Relaxed structures: Pb2SBr2

Sheets with different numbers of (010) layers were taken from layered Pb2SBr2, stacked as in the bulk. Indices refer to the conventional cell of the ordered crystal (Cmcm). Each sheet stands free in vacuum, and its atoms and in-plane lattice relaxed.

Pb2SBr2 (Cmcm), relaxed in rev-vdW-DF2 (VASP):
{"group": "Cmcm", "cell": {"a": 4.25, "b": 14.158, "c": 10.392}, "sites": [["Br", "8f", 0, 0.3504, 0.0607], ["Pb", "4a", 0, 0, 0], ["Pb", "4c", 0, 0.2888, 0.75], ["S", "4c", 0, 0.0878, 0.25]]}

A sheet of Pb2SBr2 (Cmcm), 1 layer, relaxed in r2SCAN+rVV10 (VASP):
10
Lattice="4.1268 0 0 0 11.379 0 0 0 18.9796" pbc="T T F"
Pb 2.063 8.534 7.033
Br 2.063 0.235 7.28
Br 2.063 5.454 7.28
S 0 8.534 8.772
Pb 0 0 9.49
Pb 0 5.689 9.49
S 0 2.845 10.208
Br 2.063 5.925 11.7
Br 2.063 11.144 11.7
Pb 2.063 2.845 11.947

A sheet of Pb2SBr2 (Cmcm), 1 layer, relaxed in rev-vdW-DF2 (VASP):
10
Lattice="4.1461 0 0 0 11.4163 0 0 0 18.9796" pbc="T T F"
Pb 2.073 8.562 7.038
Br 2.073 0.243 7.271
Br 2.073 5.466 7.271
S 0 8.562 8.793
Pb 0 0 9.49
Pb 0 5.708 9.49
S 0 2.854 10.187
Br 2.073 5.951 11.708
Br 2.073 11.174 11.708
Pb 2.073 2.854 11.941

A sheet of Pb2SBr2 (Cmcm), 2 layers, relaxed in r2SCAN+rVV10 (VASP):
20
Lattice="4.1881 0 0 0 10.6439 0 0 0 26.0588" pbc="T T F"
Pb 2.094 7.983 7.039
Br 2.094 0.425 7.313
Br 2.094 4.897 7.313
S 0 7.983 8.746
Pb 0 0.153 9.505
Pb 0 5.169 9.505
S 0 2.661 10.897
Br 2.094 5.909 11.591
Br 2.094 10.057 11.591
Pb 2.094 2.661 12.655
Pb 0 7.983 13.404
Br 0 0.587 14.468
Br 0 4.735 14.468
S 2.094 7.983 15.162
Pb 2.094 5.475 16.554
Pb 2.094 10.491 16.554
S 2.094 2.661 17.313
Br 0 5.747 18.746
Br 0 10.219 18.746
Pb 0 2.661 19.02

A sheet of Pb2SBr2 (Cmcm), 2 layers, relaxed in rev-vdW-DF2 (VASP):
20
Lattice="4.2065 0 0 0 10.6753 0 0 0 26.0588" pbc="T T F"
Pb 2.103 8.007 7.067
Br 2.103 0.439 7.306
Br 2.103 4.899 7.306
S 0 8.007 8.792
Pb 0 0.166 9.505
Pb 0 5.172 9.505
S 0 2.669 10.911
Br 2.103 5.926 11.598
Br 2.103 10.087 11.598
Pb 2.103 2.669 12.684
Pb 0 8.007 13.374
Br 0 0.588 14.461
Br 0 4.749 14.461
S 2.103 8.007 15.148
Pb 2.103 5.503 16.553
Pb 2.103 10.51 16.553
S 2.103 2.669 17.267
Br 0 5.776 18.753
Br 0 10.237 18.753
Pb 0 2.669 18.991
